Relaxed structures from a DFT study of C2 adsorbed on Si-terminated CoSi2(111) precovered with 8.1 O per nm²

They can include metastable forms and reference structures, such as a clean host or a free molecule. Learned potentials proposed many of the starting structures, and made any amorphous part.

A slab (Co36O9Si72), relaxed in rev-vdW-DF2 with the first 54 atoms held:
117
Lattice="11.3475 0 0 -5.6737 9.8272 0 0 0 25" pbc="T T F"
Si 0 2.184 6
Si 3.783 2.184 6
Si 7.565 2.184 6
Si -1.891 5.46 6
Si 1.891 5.46 6
Si 5.674 5.46 6
Si -3.782 8.735 6
Si 0 8.735 6
Si 3.783 8.735 6
Co 1.891 1.092 6.772
Co 5.674 1.092 6.772
Co 9.456 1.092 6.772
Co 0 4.368 6.772
Co 3.783 4.368 6.772
Co 7.565 4.368 6.772
Co -1.891 7.643 6.772
Co 1.891 7.643 6.772
Co 5.674 7.643 6.772
Si 0 0 7.544
Si 3.783 0 7.544
Si 7.565 0 7.544
Si -1.891 3.276 7.544
Si 1.891 3.276 7.544
Si 5.674 3.276 7.544
Si -3.783 6.552 7.544
Si 0 6.552 7.544
Si 3.783 6.552 7.544
Si 1.891 1.092 9.088
Si 5.674 1.092 9.088
Si 9.456 1.092 9.088
Si 0 4.368 9.088
Si 3.783 4.368 9.088
Si 7.565 4.368 9.088
Si -1.891 7.643 9.088
Si 1.891 7.643 9.088
Si 5.674 7.643 9.088
Co 0 0 9.861
Co 3.783 0 9.861
Co 7.565 0 9.861
Co -1.891 3.276 9.861
Co 1.891 3.276 9.861
Co 5.674 3.276 9.861
Co -3.783 6.552 9.861
Co 0 6.552 9.861
Co 3.783 6.552 9.861
Si 0 2.184 10.633
Si 3.783 2.184 10.633
Si 7.565 2.184 10.633
Si -1.891 5.46 10.633
Si 1.891 5.46 10.633
Si 5.674 5.46 10.633
Si -3.782 8.735 10.633
Si 0 8.735 10.633
Si 3.783 8.735 10.633
Si 0.029 0.018 12.171
Si 3.807 0.013 12.151
Si 7.582 0.02 12.174
Si 9.459 3.231 12.197
Si 1.858 3.271 12.192
Si 5.734 3.269 12.184
Si -3.713 6.525 12.182
Si -0.006 6.534 12.183
Si 3.805 6.555 12.189
Co 3.793 2.206 12.88
Co 5.75 5.456 12.938
Co -3.733 8.734 12.908
Co 0.005 8.743 12.913
Co 3.806 8.778 12.917
Co -0.023 2.158 13.046
Co -1.859 5.387 12.996
Co 1.863 5.454 12.958
Co 7.58 2.151 13.059
Si 3.805 4.402 13.63
Si 1.907 1.09 13.695
Si 5.644 1.089 13.729
Si -1.866 7.598 13.689
Si 1.909 7.664 13.683
Si 5.698 7.659 13.672
Si 9.443 1.099 13.915
Si 0.025 4.309 13.884
Si 7.588 4.314 13.856
Si 3.754 2.28 15.088
Si -3.714 8.707 15.139
Si 5.766 5.476 15.226
Si 0 8.723 15.151
Si 3.829 8.767 15.18
Si -1.888 5.327 15.297
Si 1.837 5.464 15.265
Si -0.018 2.061 15.392
Si 7.49 2.061 15.412
Co 3.826 4.495 15.869
Co 1.948 7.673 15.944
Co 5.688 7.661 15.938
Co 2.059 1.08 15.967
Co 5.386 1.073 16.018
Co -1.85 7.554 16.002
Co 7.564 4.361 16.244
Co 0.124 4.383 16.294
Co 9.412 0.992 16.365
Si 3.818 6.612 16.439
Si 2.112 3.236 16.796
Si -3.689 6.628 16.822
Si -0.001 6.634 16.837
Si 9.441 3.215 16.948
Si 5.183 3.107 17.086
Si -1.859 9.387 17.218
Si -4.77 9.375 17.47
Si 1.048 9.362 17.451
O 3.58 3.497 17.725
O 8.053 0.338 17.753
O 10.907 0.326 17.762
O 6.427 3.827 17.79
O 1.007 7.677 17.824
O 6.639 7.685 17.8
O -0.859 3.878 17.965
O 2.427 0.087 18.051
O 5.21 0.059 18.069

A slab (Co36O9Si72), relaxed in rev-vdW-DF2 with the first 54 atoms held:
117
Lattice="11.3475 0 0 -5.6737 9.8272 0 0 0 25" pbc="T T F"
Si 0 2.184 6
Si 3.783 2.184 6
Si 7.565 2.184 6
Si -1.891 5.46 6
Si 1.891 5.46 6
Si 5.674 5.46 6
Si -3.782 8.735 6
Si 0 8.735 6
Si 3.783 8.735 6
Co 1.891 1.092 6.772
Co 5.674 1.092 6.772
Co 9.456 1.092 6.772
Co 0 4.368 6.772
Co 3.783 4.368 6.772
Co 7.565 4.368 6.772
Co -1.891 7.643 6.772
Co 1.891 7.643 6.772
Co 5.674 7.643 6.772
Si 0 0 7.544
Si 3.783 0 7.544
Si 7.565 0 7.544
Si -1.891 3.276 7.544
Si 1.891 3.276 7.544
Si 5.674 3.276 7.544
Si -3.783 6.552 7.544
Si 0 6.552 7.544
Si 3.783 6.552 7.544
Si 1.891 1.092 9.088
Si 5.674 1.092 9.088
Si 9.456 1.092 9.088
Si 0 4.368 9.088
Si 3.783 4.368 9.088
Si 7.565 4.368 9.088
Si -1.891 7.643 9.088
Si 1.891 7.643 9.088
Si 5.674 7.643 9.088
Co 0 0 9.861
Co 3.783 0 9.861
Co 7.565 0 9.861
Co -1.891 3.276 9.861
Co 1.891 3.276 9.861
Co 5.674 3.276 9.861
Co -3.783 6.552 9.861
Co 0 6.552 9.861
Co 3.783 6.552 9.861
Si 0 2.184 10.633
Si 3.783 2.184 10.633
Si 7.565 2.184 10.633
Si -1.891 5.46 10.633
Si 1.891 5.46 10.633
Si 5.674 5.46 10.633
Si -3.782 8.735 10.633
Si 0 8.735 10.633
Si 3.783 8.735 10.633
Si 0.049 0.018 12.196
Si 7.613 0.005 12.173
Si -1.882 3.259 12.194
Si 1.867 3.253 12.193
Si 5.705 3.257 12.176
Si 0.001 6.536 12.185
Si -3.714 6.553 12.19
Si 3.813 6.552 12.178
Si -1.871 9.813 12.164
Co 3.766 2.161 12.906
Co 1.878 5.442 12.932
Co 5.737 5.461 12.917
Co 0.019 8.737 12.902
Co 3.846 8.747 12.946
Co -0.019 2.182 13.002
Co 7.581 2.168 12.988
Co -1.862 5.422 12.998
Co -3.737 8.742 12.955
Si 3.799 4.371 13.607
Si 1.909 7.643 13.633
Si 5.65 1.081 13.709
Si 1.865 1.085 13.799
Si 9.445 1.085 13.838
Si 7.585 4.346 13.814
Si -1.846 7.623 13.752
Si 5.735 7.642 13.767
Si 0.013 4.348 13.854
Si 3.755 2.183 15.139
Si 1.818 5.419 15.239
Si 5.704 5.455 15.183
Si 0.043 8.724 15.154
Si 3.856 8.72 15.226
Si -0.054 2.168 15.322
Si 7.488 2.156 15.27
Si -1.917 5.386 15.307
Si -3.693 8.702 15.259
Co 3.8 4.462 15.817
Co 1.985 7.632 15.861
Co 5.564 1.123 15.981
Co -1.744 7.626 16.059
Co 5.84 7.649 16.102
Co 1.859 1.116 16.151
Co 9.38 1.055 16.226
Co 7.552 4.353 16.177
Co 0.103 4.374 16.284
Si 3.838 6.564 16.618
Si 5.672 9.817 16.673
Si 2.134 3.27 16.848
Si 0.129 6.617 16.838
Si 9.402 3.247 16.935
Si -3.691 6.53 16.909
Si 5.19 3.146 17.095
Si -1.596 9.527 17.194
Si 1.363 9.244 17.422
O 8.288 0.345 17.733
O 3.605 3.569 17.743
O 2.857 0.549 17.765
O 6.453 3.871 17.764
O 4.84 7.079 17.764
O -0.85 3.837 17.945
O -2.59 7.173 17.895
O 1.179 7.576 17.857
O 5.565 0.071 17.954

A slab (Co36O9Si72), relaxed in rev-vdW-DF2 with the first 54 atoms held:
117
Lattice="11.3475 0 0 -5.6737 9.8272 0 0 0 25" pbc="T T F"
Si 0 2.184 6
Si 3.783 2.184 6
Si 7.565 2.184 6
Si -1.891 5.46 6
Si 1.891 5.46 6
Si 5.674 5.46 6
Si -3.782 8.735 6
Si 0 8.735 6
Si 3.783 8.735 6
Co 1.891 1.092 6.772
Co 5.674 1.092 6.772
Co 9.456 1.092 6.772
Co 0 4.368 6.772
Co 3.783 4.368 6.772
Co 7.565 4.368 6.772
Co -1.891 7.643 6.772
Co 1.891 7.643 6.772
Co 5.674 7.643 6.772
Si 0 0 7.544
Si 3.783 0 7.544
Si 7.565 0 7.544
Si -1.891 3.276 7.544
Si 1.891 3.276 7.544
Si 5.674 3.276 7.544
Si -3.783 6.552 7.544
Si 0 6.552 7.544
Si 3.783 6.552 7.544
Si 1.891 1.092 9.088
Si 5.674 1.092 9.088
Si 9.456 1.092 9.088
Si 0 4.368 9.088
Si 3.783 4.368 9.088
Si 7.565 4.368 9.088
Si -1.891 7.643 9.088
Si 1.891 7.643 9.088
Si 5.674 7.643 9.088
Co 0 0 9.861
Co 3.783 0 9.861
Co 7.565 0 9.861
Co -1.891 3.276 9.861
Co 1.891 3.276 9.861
Co 5.674 3.276 9.861
Co -3.783 6.552 9.861
Co 0 6.552 9.861
Co 3.783 6.552 9.861
Si 0 2.184 10.633
Si 3.783 2.184 10.633
Si 7.565 2.184 10.633
Si -1.891 5.46 10.633
Si 1.891 5.46 10.633
Si 5.674 5.46 10.633
Si -3.782 8.735 10.633
Si 0 8.735 10.633
Si 3.783 8.735 10.633
Si 0.005 0.013 12.202
Si 7.617 0.009 12.168
Si 1.877 3.24 12.184
Si -1.84 3.262 12.182
Si 5.692 3.272 12.183
Si 0.036 6.539 12.16
Si -3.748 6.554 12.179
Si 3.817 6.559 12.191
Si -1.907 9.792 12.182
Co 3.758 2.139 12.926
Co 7.617 2.195 12.934
Co -1.844 5.449 12.927
Co 1.911 5.431 12.913
Co 0.038 8.73 12.89
Co -0.001 2.176 13.04
Co 5.72 5.478 12.967
Co -3.817 8.723 12.992
Co 3.806 8.746 12.979
Si 5.685 1.095 13.647
Si 3.814 4.339 13.652
Si -1.876 7.649 13.66
Si 1.904 7.619 13.692
Si 1.876 1.064 13.843
Si 0.028 4.376 13.801
Si 7.62 4.378 13.759
Si 9.454 1.078 13.852
Si 5.647 7.642 13.855
Si 0.014 8.741 15.132
Si 3.75 2.136 15.211
Si 7.551 2.22 15.199
Si -1.84 5.441 15.19
Si 1.932 5.42 15.159
Si 5.747 5.473 15.26
Si -3.854 8.722 15.323
Si 3.752 8.677 15.285
Si -0.042 2.215 15.36
Co 5.69 1.156 15.884
Co 3.911 4.285 15.876
Co -1.88 7.695 15.882
Co 1.884 7.558 15.965
Co 7.714 4.428 16.082
Co 9.297 1.041 16.235
Co 1.897 1.063 16.244
Co 0.106 4.53 16.213
Co 5.57 7.615 16.264
Si 11.281 0.052 16.733
Si 5.753 3.261 16.689
Si -1.794 9.793 16.689
Si 3.642 6.376 16.81
Si 9.469 3.247 16.924
Si 2.03 3.815 17.192
Si -3.342 6.373 17.179
Si -0.308 6.567 17.173
Si 1.017 9.282 17.42
O 8.068 0.202 17.692
O 5.216 0.243 17.796
O 2.129 2.325 17.765
O 6.752 3.855 17.802
O 3.19 4.983 17.785
O 6.736 7.134 17.782
O -0.808 3.882 17.94
O -1.837 6.803 17.91
O 0.773 7.654 17.937

A slab (C2Co36O9Si72), relaxed in rev-vdW-DF2 with the first 54 atoms held:
119
Lattice="11.3475 0 0 -5.6737 9.8272 0 0 0 25" pbc="T T F"
Si 0 2.184 6
Si 3.783 2.184 6
Si 7.565 2.184 6
Si -1.891 5.46 6
Si 1.891 5.46 6
Si 5.674 5.46 6
Si -3.782 8.735 6
Si 0 8.735 6
Si 3.783 8.735 6
Co 1.891 1.092 6.772
Co 5.674 1.092 6.772
Co 9.456 1.092 6.772
Co 0 4.368 6.772
Co 3.783 4.368 6.772
Co 7.565 4.368 6.772
Co -1.891 7.643 6.772
Co 1.891 7.643 6.772
Co 5.674 7.643 6.772
Si 0 0 7.544
Si 3.783 0 7.544
Si 7.565 0 7.544
Si -1.891 3.276 7.544
Si 1.891 3.276 7.544
Si 5.674 3.276 7.544
Si -3.783 6.552 7.544
Si 0 6.552 7.544
Si 3.783 6.552 7.544
Si 1.891 1.092 9.088
Si 5.674 1.092 9.088
Si 9.456 1.092 9.088
Si 0 4.368 9.088
Si 3.783 4.368 9.088
Si 7.565 4.368 9.088
Si -1.891 7.643 9.088
Si 1.891 7.643 9.088
Si 5.674 7.643 9.088
Co 0 0 9.861
Co 3.783 0 9.861
Co 7.565 0 9.861
Co -1.891 3.276 9.861
Co 1.891 3.276 9.861
Co 5.674 3.276 9.861
Co -3.783 6.552 9.861
Co 0 6.552 9.861
Co 3.783 6.552 9.861
Si 0 2.184 10.633
Si 3.783 2.184 10.633
Si 7.565 2.184 10.633
Si -1.891 5.46 10.633
Si 1.891 5.46 10.633
Si 5.674 5.46 10.633
Si -3.782 8.735 10.633
Si 0 8.735 10.633
Si 3.783 8.735 10.633
Si 3.82 0.014 12.163
Si 9.454 3.211 12.215
Si 1.874 3.273 12.173
Si 5.71 3.253 12.167
Si -3.732 6.56 12.168
Si -0.027 6.569 12.174
Si 3.793 6.566 12.157
Si -5.611 9.801 12.185
Si 1.891 9.786 12.2
Co 3.796 2.204 12.907
Co -1.888 5.427 12.938
Co 1.861 5.49 12.914
Co 5.714 5.464 12.89
Co 0.015 2.124 12.993
Co 7.542 2.111 13.014
Co -3.684 8.73 12.981
Co -0.041 8.723 13.031
Co 3.831 8.734 12.954
Si 3.785 4.423 13.611
Si -0.008 4.337 13.724
Si 7.566 4.337 13.711
Si 5.744 7.644 13.706
Si 1.899 7.684 13.741
Si 1.944 1.091 13.775
Si 5.619 1.067 13.846
Si 9.449 1.064 13.839
Si -1.865 7.558 13.874
Si 3.777 2.322 15.121
Si 5.705 5.509 15.144
Si -1.911 5.383 15.234
Si 1.821 5.527 15.155
Si -3.637 8.739 15.247
Si 3.945 8.687 15.227
Si 0.064 2.085 15.292
Si 7.481 2.085 15.334
Si -0.085 8.678 15.376
Co 3.763 4.531 15.835
Co -0.04 4.261 15.993
Co 7.541 4.284 15.968
Co 5.834 7.728 15.988
Co 2.029 7.802 16.002
Co 2.081 1.232 16.123
Co 9.4 1.001 16.204
Co 5.419 1.212 16.233
Co -1.92 7.496 16.318
Si 9.411 3.214 16.572
Si 7.436 0.053 16.838
Si 3.733 6.473 16.917
Si 2.235 3.308 17.09
Si 5.243 3.319 17.085
Si -5.245 9.662 17.135
Si 0.9 6.006 17.428
Si -2.255 9.463 17.365
Si 6.6 5.935 17.482
O -0.488 6.717 17.693
O 10.498 0.536 17.797
O 1.085 4.329 17.847
O -3.423 6.737 17.8
O 3.735 3.684 17.862
O 6.379 4.288 17.915
O 5.116 6.712 17.887
O 1.909 0.151 17.987
O 2.366 6.695 17.953
C 6.123 0.375 18.066
C 4.861 0.35 18.209

A slab (C2Co36O9Si72), relaxed in rev-vdW-DF2 with the first 54 atoms held:
119
Lattice="11.3475 0 0 -5.6737 9.8272 0 0 0 25" pbc="T T F"
Si 0 2.184 6
Si 3.783 2.184 6
Si 7.565 2.184 6
Si -1.891 5.46 6
Si 1.891 5.46 6
Si 5.674 5.46 6
Si -3.782 8.735 6
Si 0 8.735 6
Si 3.783 8.735 6
Co 1.891 1.092 6.772
Co 5.674 1.092 6.772
Co 9.456 1.092 6.772
Co 0 4.368 6.772
Co 3.783 4.368 6.772
Co 7.565 4.368 6.772
Co -1.891 7.643 6.772
Co 1.891 7.643 6.772
Co 5.674 7.643 6.772
Si 0 0 7.544
Si 3.783 0 7.544
Si 7.565 0 7.544
Si -1.891 3.276 7.544
Si 1.891 3.276 7.544
Si 5.674 3.276 7.544
Si -3.783 6.552 7.544
Si 0 6.552 7.544
Si 3.783 6.552 7.544
Si 1.891 1.092 9.088
Si 5.674 1.092 9.088
Si 9.456 1.092 9.088
Si 0 4.368 9.088
Si 3.783 4.368 9.088
Si 7.565 4.368 9.088
Si -1.891 7.643 9.088
Si 1.891 7.643 9.088
Si 5.674 7.643 9.088
Co 0 0 9.861
Co 3.783 0 9.861
Co 7.565 0 9.861
Co -1.891 3.276 9.861
Co 1.891 3.276 9.861
Co 5.674 3.276 9.861
Co -3.783 6.552 9.861
Co 0 6.552 9.861
Co 3.783 6.552 9.861
Si 0 2.184 10.633
Si 3.783 2.184 10.633
Si 7.565 2.184 10.633
Si -1.891 5.46 10.633
Si 1.891 5.46 10.633
Si 5.674 5.46 10.633
Si -3.782 8.735 10.633
Si 0 8.735 10.633
Si 3.783 8.735 10.633
Si 5.623 3.223 12.129
Si -3.737 6.625 12.14
Si 3.805 0.012 12.175
Si 7.593 0.013 12.215
Si 9.505 3.181 12.199
Si 1.878 3.261 12.17
Si -0.052 6.559 12.181
Si 3.714 6.604 12.157
Si -5.599 9.791 12.191
Co 5.598 5.535 12.816
Co 3.776 2.196 12.949
Co 1.844 5.488 12.907
Co 0.017 2.1 13.017
Co -1.917 5.387 13.009
Co -3.696 8.728 13.015
Co -0.028 8.741 13.002
Co 3.874 8.74 12.985
Co 7.551 2.176 13.104
Si 7.426 4.42 13.195
Si 3.786 4.433 13.638
Si 0.041 4.305 13.672
Si 1.899 7.702 13.705
Si 1.942 1.07 13.821
Si 5.786 7.584 13.813
Si 5.618 1.063 13.881
Si 9.446 1.051 13.867
Si -1.839 7.577 13.867
Si 5.962 5.282 15.111
Si 1.994 5.616 15.146
Si 3.784 2.313 15.164
Co 8.009 4.125 15.203
Si 0.038 1.931 15.347
Si -1.531 5.445 15.289
Si 4.114 8.623 15.28
Si -3.619 8.689 15.287
Si -0.027 8.699 15.36
Si 7.481 1.994 15.454
Co 0.261 4.163 15.904
Co 3.909 4.545 15.876
Co 2.084 7.868 15.949
Co 9.416 0.888 16.215
Co 2.089 1.222 16.184
Co 5.962 7.418 16.194
Co 5.381 1.161 16.282
Co -1.793 7.511 16.263
Si -1.791 3.24 16.651
Si 3.819 6.607 16.8
Si 7.427 0.045 16.934
Si 2.275 3.302 17.209
Si 5.287 3.257 17.155
Si 7.7 4.882 17.34
Si -5.262 9.369 17.344
Si 0.948 6.031 17.384
O -3.754 6.508 17.362
Si -2.272 9.426 17.394
O -0.437 6.767 17.663
O 10.531 0.451 17.816
O 3.779 3.702 17.893
O 1.169 4.395 17.918
O 2.425 6.791 17.851
O -2.329 4.062 18.025
O 6.381 4.111 18.039
O 1.888 0.041 18.068
C 6.09 0.345 18.127
C 4.831 0.295 18.271

A slab (C2Co36O9Si72), relaxed in rev-vdW-DF2 with the first 54 atoms held:
119
Lattice="11.3475 0 0 -5.6737 9.8272 0 0 0 25" pbc="T T F"
Si 0 2.184 6
Si 3.783 2.184 6
Si 7.565 2.184 6
Si -1.891 5.46 6
Si 1.891 5.46 6
Si 5.674 5.46 6
Si -3.782 8.735 6
Si 0 8.735 6
Si 3.783 8.735 6
Co 1.891 1.092 6.772
Co 5.674 1.092 6.772
Co 9.456 1.092 6.772
Co 0 4.368 6.772
Co 3.783 4.368 6.772
Co 7.565 4.368 6.772
Co -1.891 7.643 6.772
Co 1.891 7.643 6.772
Co 5.674 7.643 6.772
Si 0 0 7.544
Si 3.783 0 7.544
Si 7.565 0 7.544
Si -1.891 3.276 7.544
Si 1.891 3.276 7.544
Si 5.674 3.276 7.544
Si -3.783 6.552 7.544
Si 0 6.552 7.544
Si 3.783 6.552 7.544
Si 1.891 1.092 9.088
Si 5.674 1.092 9.088
Si 9.456 1.092 9.088
Si 0 4.368 9.088
Si 3.783 4.368 9.088
Si 7.565 4.368 9.088
Si -1.891 7.643 9.088
Si 1.891 7.643 9.088
Si 5.674 7.643 9.088
Co 0 0 9.861
Co 3.783 0 9.861
Co 7.565 0 9.861
Co -1.891 3.276 9.861
Co 1.891 3.276 9.861
Co 5.674 3.276 9.861
Co -3.783 6.552 9.861
Co 0 6.552 9.861
Co 3.783 6.552 9.861
Si 0 2.184 10.633
Si 3.783 2.184 10.633
Si 7.565 2.184 10.633
Si -1.891 5.46 10.633
Si 1.891 5.46 10.633
Si 5.674 5.46 10.633
Si -3.782 8.735 10.633
Si 0 8.735 10.633
Si 3.783 8.735 10.633
Si -3.763 6.599 12.149
Si -1.858 3.221 12.177
Si 5.681 3.233 12.158
Si 1.877 3.254 12.172
Si 0.005 6.588 12.167
Si 3.77 6.558 12.173
Si -5.635 9.804 12.191
Si -1.887 9.817 12.171
Si 1.916 9.821 12.22
Co 3.789 2.173 12.927
Co -1.865 5.482 12.886
Co 1.867 5.464 12.898
Co 5.682 5.47 12.896
Co 0.009 2.143 12.99
Co -3.742 8.725 12.99
Co -0.033 8.745 13.018
Co 3.846 8.709 12.997
Co 7.563 2.171 13.106
Si 7.612 4.429 13.417
Si 3.772 4.39 13.63
Si -0.025 4.356 13.695
Si 1.894 7.658 13.71
Si 9.503 1.029 13.849
Si 1.914 1.077 13.789
Si 5.629 1.069 13.849
Si 5.738 7.616 13.823
Si -1.881 7.585 13.852
Si 1.844 5.472 15.134
Si 3.767 2.204 15.162
Si -2.049 5.305 15.16
Si 5.656 5.495 15.188
Si 0.038 2.096 15.296
Si 3.979 8.632 15.337
Si -3.705 8.686 15.263
Si 7.654 1.792 15.375
Si -0.08 8.661 15.358
Co 7.249 3.926 15.502
Co -0.145 4.26 15.943
Co 3.758 4.448 15.862
Co 1.939 7.691 15.954
Co 1.996 1.177 16.116
Co 9.537 0.952 16.24
Co 5.552 1.269 16.236
Co -1.93 7.464 16.242
Co 5.839 7.532 16.226
Si 9.223 3.311 16.703
Si 3.767 6.536 16.789
Si 1.856 9.738 16.885
Si 2.118 3.275 17.043
Si 5.213 3.326 17.238
Si -2.232 9.475 17.278
Si 0.89 6.022 17.405
O 7.482 6.613 17.422
Si -5.266 9.44 17.375
Si 7.418 4.996 17.515
O -0.545 6.649 17.656
O 3.612 3.611 17.832
O 1.01 4.341 17.803
O 10.574 0.573 17.87
O 2.393 6.696 17.89
O 1.942 0.109 17.999
C 6.17 0.348 18.025
C 4.899 0.364 18.116
O 8.742 4.139 18.095
O 6.09 4.291 18.27

A slab (C2Co36O9Si72), relaxed in rev-vdW-DF2 with the first 54 atoms held:
119
Lattice="11.3475 0 0 -5.6737 9.8272 0 0 0 25" pbc="T T F"
Si 0 2.184 6
Si 3.783 2.184 6
Si 7.565 2.184 6
Si -1.891 5.46 6
Si 1.891 5.46 6
Si 5.674 5.46 6
Si -3.782 8.735 6
Si 0 8.735 6
Si 3.783 8.735 6
Co 1.891 1.092 6.772
Co 5.674 1.092 6.772
Co 9.456 1.092 6.772
Co 0 4.368 6.772
Co 3.783 4.368 6.772
Co 7.565 4.368 6.772
Co -1.891 7.643 6.772
Co 1.891 7.643 6.772
Co 5.674 7.643 6.772
Si 0 0 7.544
Si 3.783 0 7.544
Si 7.565 0 7.544
Si -1.891 3.276 7.544
Si 1.891 3.276 7.544
Si 5.674 3.276 7.544
Si -3.783 6.552 7.544
Si 0 6.552 7.544
Si 3.783 6.552 7.544
Si 1.891 1.092 9.088
Si 5.674 1.092 9.088
Si 9.456 1.092 9.088
Si 0 4.368 9.088
Si 3.783 4.368 9.088
Si 7.565 4.368 9.088
Si -1.891 7.643 9.088
Si 1.891 7.643 9.088
Si 5.674 7.643 9.088
Co 0 0 9.861
Co 3.783 0 9.861
Co 7.565 0 9.861
Co -1.891 3.276 9.861
Co 1.891 3.276 9.861
Co 5.674 3.276 9.861
Co -3.783 6.552 9.861
Co 0 6.552 9.861
Co 3.783 6.552 9.861
Si 0 2.184 10.633
Si 3.783 2.184 10.633
Si 7.565 2.184 10.633
Si -1.891 5.46 10.633
Si 1.891 5.46 10.633
Si 5.674 5.46 10.633
Si -3.782 8.735 10.633
Si 0 8.735 10.633
Si 3.783 8.735 10.633
Si 7.549 0.017 12.188
Si 1.904 3.269 12.162
Si 5.734 3.288 12.17
Si 9.422 3.281 12.189
Si -0.017 6.492 12.204
Si 3.775 6.55 12.172
Si -3.692 6.576 12.185
Si -5.634 9.794 12.174
Si -1.84 9.792 12.187
Co -0.016 2.179 12.871
Co 3.816 2.192 12.877
Co 1.894 5.441 12.932
Co 5.704 5.521 12.875
Co 3.756 8.724 12.931
Co -3.697 8.734 12.998
Co 0.019 8.654 12.985
Co -1.878 5.421 13.14
Co 7.529 2.201 13.236
Si 9.474 1.067 13.583
Si 3.835 4.394 13.64
Si 5.639 1.017 13.682
Si 1.912 1.118 13.652
Si 7.507 4.452 13.726
Si 5.69 7.695 13.669
Si 0.066 4.33 13.78
Si 1.907 7.58 13.82
Si -1.872 7.609 13.922
Si -0.065 2.12 15.127
Si 3.937 2.25 15.119
Si 5.736 5.577 15.139
Si 2.017 5.36 15.235
Si 3.764 8.732 15.227
Si 0.037 8.649 15.326
Si -3.673 8.864 15.345
Si 7.739 2.816 15.541
Si -1.679 5.206 15.461
Co 9.303 1.146 15.798
Co 5.806 1 15.928
Co 1.921 1.319 15.876
Co 3.995 4.363 15.943
Co 5.746 7.796 15.927
Co 0.339 4.06 16.147
Co 2.018 7.465 16.183
Co -1.837 7.616 16.287
Si -0.052 0.152 16.589
Si 3.866 0.224 16.729
O 6.56 2.68 16.816
Si 3.943 6.455 16.786
Si 1.98 9.796 16.805
Co -2.002 3.471 16.907
Si 0.126 6.373 16.918
Si 5.548 3.864 17.473
Si 6.819 6.456 17.476
O 2.939 1.387 17.699
Si 3.169 3.101 17.702
O -3.096 7.071 17.761
O 5.207 7.054 17.837
C 0.819 4.979 17.852
O 2.041 8.581 17.852
Si -0.065 2.532 18.021
O 0.105 0.888 18.117
C 1.367 3.754 18.102
O 6.67 4.92 18.068
O -1.464 3.085 18.598
O 4.555 3.242 18.667

A slab (C2Co36O9Si72), relaxed in rev-vdW-DF2 with the first 54 atoms held:
119
Lattice="11.3475 0 0 -5.6737 9.8272 0 0 0 25" pbc="T T F"
Si 0 2.184 6
Si 3.783 2.184 6
Si 7.565 2.184 6
Si -1.891 5.46 6
Si 1.891 5.46 6
Si 5.674 5.46 6
Si -3.782 8.735 6
Si 0 8.735 6
Si 3.783 8.735 6
Co 1.891 1.092 6.772
Co 5.674 1.092 6.772
Co 9.456 1.092 6.772
Co 0 4.368 6.772
Co 3.783 4.368 6.772
Co 7.565 4.368 6.772
Co -1.891 7.643 6.772
Co 1.891 7.643 6.772
Co 5.674 7.643 6.772
Si 0 0 7.544
Si 3.783 0 7.544
Si 7.565 0 7.544
Si -1.891 3.276 7.544
Si 1.891 3.276 7.544
Si 5.674 3.276 7.544
Si -3.783 6.552 7.544
Si 0 6.552 7.544
Si 3.783 6.552 7.544
Si 1.891 1.092 9.088
Si 5.674 1.092 9.088
Si 9.456 1.092 9.088
Si 0 4.368 9.088
Si 3.783 4.368 9.088
Si 7.565 4.368 9.088
Si -1.891 7.643 9.088
Si 1.891 7.643 9.088
Si 5.674 7.643 9.088
Co 0 0 9.861
Co 3.783 0 9.861
Co 7.565 0 9.861
Co -1.891 3.276 9.861
Co 1.891 3.276 9.861
Co 5.674 3.276 9.861
Co -3.783 6.552 9.861
Co 0 6.552 9.861
Co 3.783 6.552 9.861
Si 0 2.184 10.633
Si 3.783 2.184 10.633
Si 7.565 2.184 10.633
Si -1.891 5.46 10.633
Si 1.891 5.46 10.633
Si 5.674 5.46 10.633
Si -3.782 8.735 10.633
Si 0 8.735 10.633
Si 3.783 8.735 10.633
Si 1.906 3.278 12.164
Si 5.698 3.309 12.167
Si 9.438 3.298 12.171
Si 0.009 6.537 12.196
Si 3.837 6.532 12.203
Si -3.731 6.551 12.181
Si -1.85 9.812 12.193
Si 1.882 9.795 12.185
Si 5.692 9.774 12.181
Co -0.026 2.168 12.85
Co 3.81 2.209 12.912
Co 7.54 2.186 12.918
Co 1.917 5.456 12.938
Co -3.724 8.718 12.945
Co -1.881 5.459 13.023
Co 5.765 5.462 13.019
Co 0 8.696 13.01
Co 3.781 8.714 12.978
Si 1.897 1.1 13.613
Si 5.65 1.066 13.749
Si 9.438 1.088 13.675
Si 0.022 4.351 13.699
Si 3.836 4.394 13.717
Si 5.711 7.649 13.746
Si 1.891 7.613 13.819
Si 7.618 4.344 13.864
Si -1.891 7.615 13.884
Si 7.536 2.138 15.129
Si -0.055 2.154 15.079
Si 3.845 2.242 15.179
Si 1.958 5.441 15.23
Si -3.718 8.797 15.247
Si -1.811 5.37 15.344
Si 5.838 5.369 15.341
Si -0.045 8.74 15.338
Si 3.736 8.761 15.259
Co 1.861 1.176 15.837
Co 9.324 1.123 15.972
Co 0.158 4.208 15.989
Co 3.85 4.353 16.034
Co 5.683 7.814 16.007
Co 5.703 1.098 16.075
Co 1.947 7.543 16.18
Co 7.908 4.014 16.265
Co -1.957 7.648 16.274
Si 0.014 0.161 16.576
Si 7.539 0.018 16.816
Si 3.742 0.226 16.83
Si 3.822 6.44 16.813
Si -0.002 6.465 16.835
O 6.34 2.622 17.253
Si -0.738 2.786 17.565
Si 6.634 6.266 17.6
O 2.65 1.362 17.712
Si 2.799 3.093 17.728
O 9.156 3.44 17.723
O -3.298 6.97 17.72
O 10.639 1.112 17.839
Si 5.277 3.767 17.758
C 0.482 4.998 17.78
O 5.096 7.083 17.822
O 1.935 8.645 17.878
C 0.892 3.726 17.997
O 6.281 4.907 18.463
O 4.067 3.287 18.826
